Ti10BC5Si4 (P2/m)

Ti10BC5Si4 was modelled from Ti5C3Si2 (R-3m; itself a constructed crystal) by replacing 16.7% of the C by B in an ordered pattern.

r2SCAN: meta-GGA DFT (our DFT code), gave the structure
HSE06: hybrid DFT (our DFT code), at the r2SCAN geometry
PBEsol: plane-wave DFT (our DFT code), relaxed for itself

Computing times, on virtual CPUs of a shared AMD EPYC server
Method | k-points | One run
r2SCAN (our DFT code) | 10×6×2 | 2 min on 1 CPU
r2SCAN (VASP) | 10×6×2 | not given
PBEsol (our DFT code) | 10×6×2 | 78 s on 1 CPU
rMS-RPBEl (VASP) | 10×6×2 | not given
r2SCAN+D3(BJ)-ATM (our DFT code) | 10×6×2 | 1.7 min on 2 CPUs
HSE06 (our DFT code) | 10×6×2 | 79 s on 6 CPUs
One run is the wall time to compute the 20-atom cell from scratch, at fixed geometry with those k-points, plus any analysis of its bands, orbitals and charges, which differs between methods.

The formation energy's elemental references include diamond-cubic C. HSE06 tends to make a metal's bands too wide and its moments too large, so a GGA is often nearer to measurement. The density of states is a broadened average over interpolated bands, and can be 20% or more from the value at the Fermi level itself.

The crystal is monoclinic (P2/m). Its primitive cell in POSCAR format:
Ti10BC5Si4
1.0
3.0759 0 0
0 -5.3351 -0.0013
0 1.7747 -15.2735
B C Si Ti
1 5 4 10
Direct
0.5 0 0.5
0 0.5 0.5
0.5 0.1392 0.916
0 0.6386 0.9163
0.5 0.8608 0.084
0 0.3614 0.0837
0 0.8992 0.7106
0.5 0.4091 0.7113
0 0.1008 0.2894
0.5 0.5909 0.2887
0 0 0
0.5 0.5 0
0 0.8011 0.4203
0.5 0.3127 0.4232
0 0.1989 0.5797
0.5 0.6873 0.5768
0 0.7186 0.1567
0.5 0.218 0.1556
0 0.2814 0.8433
0.5 0.782 0.8444

Formation energy (eV/atom): r2SCAN gives −0.877, PBEsol gives −0.854
Volume per atom (Å³): r2SCAN gives 12.53, PBEsol gives 12.26
Density of states within 0.4 eV of E_F (states/eV per atom): r2SCAN gives 0.32, HSE06 gives 0.26, PBEsol gives 0.32

It has no band gap in r2SCAN, and the states at the Fermi level are mainly Ti d. It has none in HSE06 either.

At 0 K, the machine-learned potential PET-MAD-S 1.6 finds no imaginary vibration in a supercell of 80 atoms. Its r2SCAN energy of mixing from Ti5C3Si2 and Ti5B3Si2 in the R-3m structure is −7 meV/atom.